Relaxed structures from a DFT study of these cases:
- P in place of one Rh atom 0.5 Å below the Si-terminated MnP-type RhSi(011) surface; axes b < a < c
- P in place of one Rh atom 0.8 Å below the Si-terminated MnP-type RhSi(011) surface; axes b < a < c
- P in place of one Rh atom 3.3 Å below the Si-terminated MnP-type RhSi(011) surface; axes b < a < c

They can include metastable forms, forms that only their symmetry keeps from distorting, and reference structures, such as a clean host or a free molecule. Many lattices were held, and may come from another functional. Learned potentials proposed many of the starting structures, and made any amorphous part.

A slab (1 P, 31 Rh and 32 Si atoms), relaxed in rev-vdW-DF2 with the first 20 atoms held:
64
Lattice="9.0261 0 0 -2.1576 8.7645 0 0 0 23.6" pbc="T T F"
Si 0.008 1.305 5.5
Si 6.682 4.062 5.5
Si 3.442 5.688 5.5
Si 1.09 8.444 5.5
Rh -0.078 3.615 6.226
Rh 4.418 3.594 6.226
Rh -1.174 7.976 6.226
Rh 3.356 7.998 6.226
Rh 2.271 1.739 6.491
Rh 6.801 1.761 6.491
Rh 1.209 6.143 6.491
Rh 5.705 6.121 6.491
Si 4.537 1.292 7.217
Si 2.185 4.05 7.217
Si -1.054 5.675 7.217
Si 5.619 8.432 7.217
Si 1.077 0.468 8.293
Si 7.751 3.225 8.293
Si 4.511 4.85 8.293
Si 2.159 7.607 8.293
Rh 4.453 7.153 9.033
Rh 5.506 2.728 9.063
Rh 1.016 2.765 9.073
Rh -0.089 7.116 9.057
Rh 3.348 0.875 9.285
Rh 7.898 0.925 9.297
Rh 2.304 5.3 9.283
Rh 6.775 5.267 9.262
Si 5.641 0.44 9.98
Si 3.263 3.191 10.009
Si 0.037 4.829 9.99
Si 6.698 7.569 10.005
Si -0.21 2.386 11.123
Si 5.587 4.013 11.097
Si 3.246 6.736 11.087
Si -0.012 8.378 11.109
Rh 2.042 1.928 11.83
Rh 0.96 6.274 11.819
Rh 5.502 6.308 11.826
Rh 6.548 1.936 11.89
Rh 4.428 0.02 11.981
Rh 8.953 0.075 12.025
Rh 7.811 4.477 12.008
Rh 3.375 4.428 12.074
Si 4.308 2.319 12.696
Si -1.27 6.751 12.823
Si 4.539 8.363 12.781
Si 1.058 3.968 12.864
Si 7.067 3.174 13.942
Si 4.408 5.822 13.934
Si 1.195 7.529 13.943
Si 1.01 1.492 14.072
Rh 3.351 1.111 14.424
Rh 7.736 0.946 14.542
Rh 2.142 5.362 14.485
Rh 6.689 5.4 14.792
Rh -1.053 7.932 14.83
Rh 3.435 7.931 14.802
Rh 0.086 3.502 14.954
Si 3.252 3.404 15.081
Si 5.509 1.557 15.3
Si -0.001 5.854 15.41
Si 5.69 7.495 15.383
P 5.399 3.769 15.908

A slab (1 P, 31 Rh and 32 Si atoms), relaxed in rev-vdW-DF2 with the first 20 atoms held:
64
Lattice="9.0261 0 0 -2.1576 8.7645 0 0 0 23.6" pbc="T T F"
Si 0.008 1.305 5.5
Si 6.682 4.062 5.5
Si 3.442 5.688 5.5
Si 1.09 8.444 5.5
Rh -0.078 3.615 6.226
Rh 4.418 3.594 6.226
Rh -1.174 7.976 6.226
Rh 3.356 7.998 6.226
Rh 2.271 1.739 6.491
Rh 6.801 1.761 6.491
Rh 1.209 6.143 6.491
Rh 5.705 6.121 6.491
Si 4.537 1.292 7.217
Si 2.185 4.05 7.217
Si -1.054 5.675 7.217
Si 5.619 8.432 7.217
Si 1.077 0.468 8.293
Si 7.751 3.225 8.293
Si 4.511 4.85 8.293
Si 2.159 7.607 8.293
Rh 5.502 2.737 9.052
Rh 1.024 2.765 9.068
Rh -0.093 7.119 9.056
Rh 4.457 7.146 9.056
Rh 3.348 0.879 9.283
Rh 7.892 0.924 9.275
Rh 2.302 5.306 9.274
Rh 6.782 5.264 9.282
Si 5.636 0.448 9.989
Si 3.268 3.191 10.005
Si 0.037 4.827 9.993
Si 6.695 7.578 10.008
Si -0.2 2.376 11.101
Si 5.582 4.026 11.093
Si 3.23 6.765 11.099
Si -0.015 8.404 11.096
Rh 2.05 1.946 11.843
Rh 6.564 1.931 11.796
Rh 0.953 6.295 11.797
Rh 5.49 6.322 11.848
Rh 4.404 0.064 12.003
Rh 8.94 0.086 12.041
Rh 7.845 4.441 12.018
Rh 3.355 4.456 12.04
Si 4.368 2.395 12.813
Si 1.08 3.996 12.787
Si -1.271 6.754 12.786
Si 4.518 8.404 12.769
Si 6.722 3.159 13.949
Si 1.126 7.533 13.903
Si 0.891 1.489 14.002
Si 4.34 5.705 13.969
Rh 3.235 1.1 14.396
Rh 2.09 5.344 14.5
Rh 6.663 5.449 14.514
Rh 7.648 0.985 14.583
Rh 3.352 7.958 14.732
Rh -0.057 3.566 14.808
Rh -1.127 7.96 14.814
Si 5.378 1.59 15.311
Si 5.609 7.477 15.298
Si 2.321 3.21 15.409
Si -0.108 5.888 15.368
P 3.601 1.921 16.715

A slab (1 P, 31 Rh and 32 Si atoms), relaxed in rev-vdW-DF2 with the first 20 atoms held:
64
Lattice="9.0261 0 0 -2.1576 8.7645 0 0 0 23.6" pbc="T T F"
Si 0.008 1.305 5.5
Si 6.682 4.062 5.5
Si 3.442 5.688 5.5
Si 1.09 8.444 5.5
Rh -0.078 3.615 6.226
Rh 4.418 3.594 6.226
Rh -1.174 7.976 6.226
Rh 3.356 7.998 6.226
Rh 2.271 1.739 6.491
Rh 6.801 1.761 6.491
Rh 1.209 6.143 6.491
Rh 5.705 6.121 6.491
Si 4.537 1.292 7.217
Si 2.185 4.05 7.217
Si -1.054 5.675 7.217
Si 5.619 8.432 7.217
Si 1.077 0.468 8.293
Si 7.751 3.225 8.293
Si 4.511 4.85 8.293
Si 2.159 7.607 8.293
Rh -0.094 7.119 9.043
Rh 5.495 2.743 9.062
Rh 1.022 2.765 9.063
Rh 4.46 7.145 9.057
Rh 3.348 0.884 9.276
Rh 7.902 0.92 9.281
Rh 2.305 5.301 9.276
Rh 6.783 5.26 9.282
Si 5.642 0.445 9.97
Si 3.259 3.204 10.036
Si 0.04 4.823 9.979
Si 6.704 7.576 10.015
Si -0.181 2.362 11.115
Si 5.584 4.011 11.11
Si 3.252 6.744 11.104
Si -0.012 8.396 11.088
Rh 2.09 1.932 11.849
Rh 6.562 1.909 11.821
Rh 0.982 6.296 11.796
Rh 5.51 6.316 11.83
Rh 4.427 0.044 11.97
Rh 7.849 4.433 12.007
Rh 8.967 0.077 12.052
Rh 3.341 4.487 12.149
Si 4.34 2.333 12.756
Si 1.077 4.019 12.767
Si -1.241 6.721 12.769
Si 4.51 8.372 12.82
Si 6.81 3.108 13.948
Si 1.302 7.474 13.906
Si 4.404 5.827 13.965
Si 1.004 1.486 14.058
Rh 3.338 1.01 14.466
Rh 7.694 0.924 14.556
Rh 6.743 5.429 14.56
Rh 4.526 3.573 14.724
Rh -0.992 7.924 14.735
Rh -0.002 3.55 14.772
Rh 3.469 7.838 15.016
Si 2.278 4.054 15.13
Si 5.793 7.451 15.347
Si 5.49 1.487 15.398
Si -0.052 5.826 15.483
P 2.123 6.198 16.038

A slab (1 P, 31 Rh and 32 Si atoms), relaxed in rev-vdW-DF2 with the first 20 atoms held:
64
Lattice="9.0261 0 0 -2.1576 8.7645 0 0 0 23.6" pbc="T T F"
Si 0.008 1.305 5.5
Si 6.682 4.062 5.5
Si 3.442 5.688 5.5
Si 1.09 8.444 5.5
Rh -0.078 3.615 6.226
Rh 4.418 3.594 6.226
Rh -1.174 7.976 6.226
Rh 3.356 7.998 6.226
Rh 2.271 1.739 6.491
Rh 6.801 1.761 6.491
Rh 1.209 6.143 6.491
Rh 5.705 6.121 6.491
Si 4.537 1.292 7.217
Si 2.185 4.05 7.217
Si -1.054 5.675 7.217
Si 5.619 8.432 7.217
Si 1.077 0.468 8.293
Si 7.751 3.225 8.293
Si 4.511 4.85 8.293
Si 2.159 7.607 8.293
Rh 5.504 2.742 9.069
Rh 1.016 2.769 9.052
Rh -0.09 7.116 9.05
Rh 4.453 7.148 9.055
Rh 3.348 0.886 9.27
Rh 7.911 0.912 9.298
Rh 2.312 5.293 9.293
Rh 6.778 5.264 9.287
Si 5.645 0.448 9.972
Si 3.268 3.193 10.021
Si 0.033 4.81 9.973
Si 6.694 7.564 10.038
Si -0.165 2.363 11.119
Si 5.61 3.998 11.126
Si 3.282 6.737 11.107
Si -0.009 8.395 11.08
Rh 2.098 1.929 11.835
Rh 6.587 1.889 11.842
Rh 0.994 6.281 11.773
Rh 5.519 6.297 11.891
Rh 4.41 0.073 11.983
Rh 7.868 4.427 12.023
Rh 8.991 0.046 12.096
Rh 3.362 4.47 12.119
Si 4.353 2.343 12.798
Si 1.112 4.032 12.8
Si -1.227 6.7 12.816
Si 4.507 8.35 12.831
Si 1.374 7.451 13.757
Si 6.846 3.137 13.946
Si 0.959 1.453 13.95
Si 4.308 5.8 14.034
Rh 7.702 0.9 14.567
Rh 6.747 5.437 14.599
Rh 3.31 1.005 14.689
Rh 0.067 3.591 14.83
Rh 4.499 3.556 14.801
Rh -1.023 7.991 14.795
Rh 3.383 7.863 15.001
Si 2.282 3.123 15.312
Si 5.572 1.507 15.379
Si 5.729 7.43 15.378
Si -0.121 5.763 15.564
P 1.089 7.609 16.084

A slab (1 P, 31 Rh and 32 Si atoms), relaxed in rev-vdW-DF2 with the first 20 atoms held:
64
Lattice="9.0261 0 0 -2.1576 8.7645 0 0 0 23.6" pbc="T T F"
Si 0.008 1.305 5.5
Si 6.682 4.062 5.5
Si 3.442 5.688 5.5
Si 1.09 8.444 5.5
Rh -0.078 3.615 6.226
Rh 4.418 3.594 6.226
Rh -1.174 7.976 6.226
Rh 3.356 7.998 6.226
Rh 2.271 1.739 6.491
Rh 6.801 1.761 6.491
Rh 1.209 6.143 6.491
Rh 5.705 6.121 6.491
Si 4.537 1.292 7.217
Si 2.185 4.05 7.217
Si -1.054 5.675 7.217
Si 5.619 8.432 7.217
Si 1.077 0.468 8.293
Si 7.751 3.225 8.293
Si 4.511 4.85 8.293
Si 2.159 7.607 8.293
Rh 1.004 2.772 8.999
Rh -0.1 7.11 8.962
Rh 5.511 2.742 9.056
Rh 4.401 7.17 9.104
Rh 3.358 0.876 9.283
Rh 7.923 0.898 9.276
Rh 2.277 5.292 9.258
Rh 6.784 5.266 9.279
Si 6.689 7.553 10.031
Si 3.271 3.176 10.074
Si 0.047 4.813 10.058
Si 5.645 0.488 10.156
Si 0.002 8.168 11.027
Si 0.098 2.255 11.139
Si 5.813 3.906 11.136
Si 3.425 6.406 11.097
Rh 6.827 1.798 11.887
Rh 2.409 1.657 12.01
Rh 1.185 6.196 11.997
Rh 5.628 6.214 11.967
Rh -2.039 8.702 12.126
Rh -0.922 4.32 12.159
Rh 3.548 4.267 12.198
P 2.034 8.47 12.219
Si 4.695 2.304 12.88
Si 1.296 3.816 12.937
Si 4.726 8.325 12.901
Si -1.085 6.606 12.952
Si 1.202 1.125 14.087
Si 7.109 2.909 14.066
Si 4.629 5.557 14.116
Si 1.427 7.156 14.283
Rh 3.618 0.774 14.449
Rh 7.987 0.702 14.741
Rh 2.388 5.057 14.795
Rh 6.982 5.194 14.76
Rh 3.677 7.687 14.946
Rh 0.292 3.228 14.999
Rh 4.808 3.302 14.995
Rh -0.788 7.676 15.033
Si 5.796 1.232 15.444
Si 2.572 2.757 15.411
Si 5.946 7.211 15.449
Si 0.148 5.516 15.575

A slab (1 P, 31 Rh and 32 Si atoms), relaxed in rev-vdW-DF2 with the first 20 atoms held:
64
Lattice="9.0261 0 0 -2.1576 8.7645 0 0 0 23.6" pbc="T T F"
Si 0.008 1.305 5.5
Si 6.682 4.062 5.5
Si 3.442 5.688 5.5
Si 1.09 8.444 5.5
Rh -0.078 3.615 6.226
Rh 4.418 3.594 6.226
Rh -1.174 7.976 6.226
Rh 3.356 7.998 6.226
Rh 2.271 1.739 6.491
Rh 6.801 1.761 6.491
Rh 1.209 6.143 6.491
Rh 5.705 6.121 6.491
Si 4.537 1.292 7.217
Si 2.185 4.05 7.217
Si -1.054 5.675 7.217
Si 5.619 8.432 7.217
Si 1.077 0.468 8.293
Si 7.751 3.225 8.293
Si 4.511 4.85 8.293
Si 2.159 7.607 8.293
Rh 5.5 2.743 9.016
Rh 1.003 2.763 9.038
Rh -0.075 7.093 9.038
Rh 4.422 7.167 9.119
Rh 3.298 0.897 9.218
Rh 7.911 0.907 9.289
Rh 2.316 5.268 9.278
Rh 6.773 5.272 9.269
Si 5.605 0.499 9.964
Si 3.273 3.158 10.022
Si 0.034 4.789 10.025
Si 6.736 7.575 10.046
Si 5.755 3.931 11.097
Si 0.124 8.268 11.105
Si -0.008 2.272 11.152
Si 3.312 6.646 11.152
Rh 1.09 6.174 11.833
Rh 2.298 1.777 11.928
Rh 6.72 1.864 11.909
Rh 5.602 6.243 11.89
Rh -1.012 4.321 12.119
Rh 3.453 4.389 12.053
Rh -2.075 8.745 12.134
P 4.925 0.226 12.199
Si 4.563 2.507 12.923
Si 1.243 3.9 12.921
Si -1.095 6.613 12.87
Si 4.789 8.216 13.044
Si 1.467 7.181 14.033
Si 1.208 1.173 14.053
Si 7.103 2.899 14.085
Si 4.658 5.554 14.077
Rh 3.642 0.791 14.401
Rh 7.004 5.205 14.741
Rh 7.997 0.698 14.808
Rh 2.417 5.069 14.781
Rh -0.764 7.694 14.93
Rh 0.297 3.26 14.991
Rh 4.84 3.309 15.065
Rh 3.687 7.635 15.066
Si 2.582 2.771 15.395
Si 5.784 1.194 15.458
Si 0.202 5.583 15.476
Si 5.989 7.199 15.5
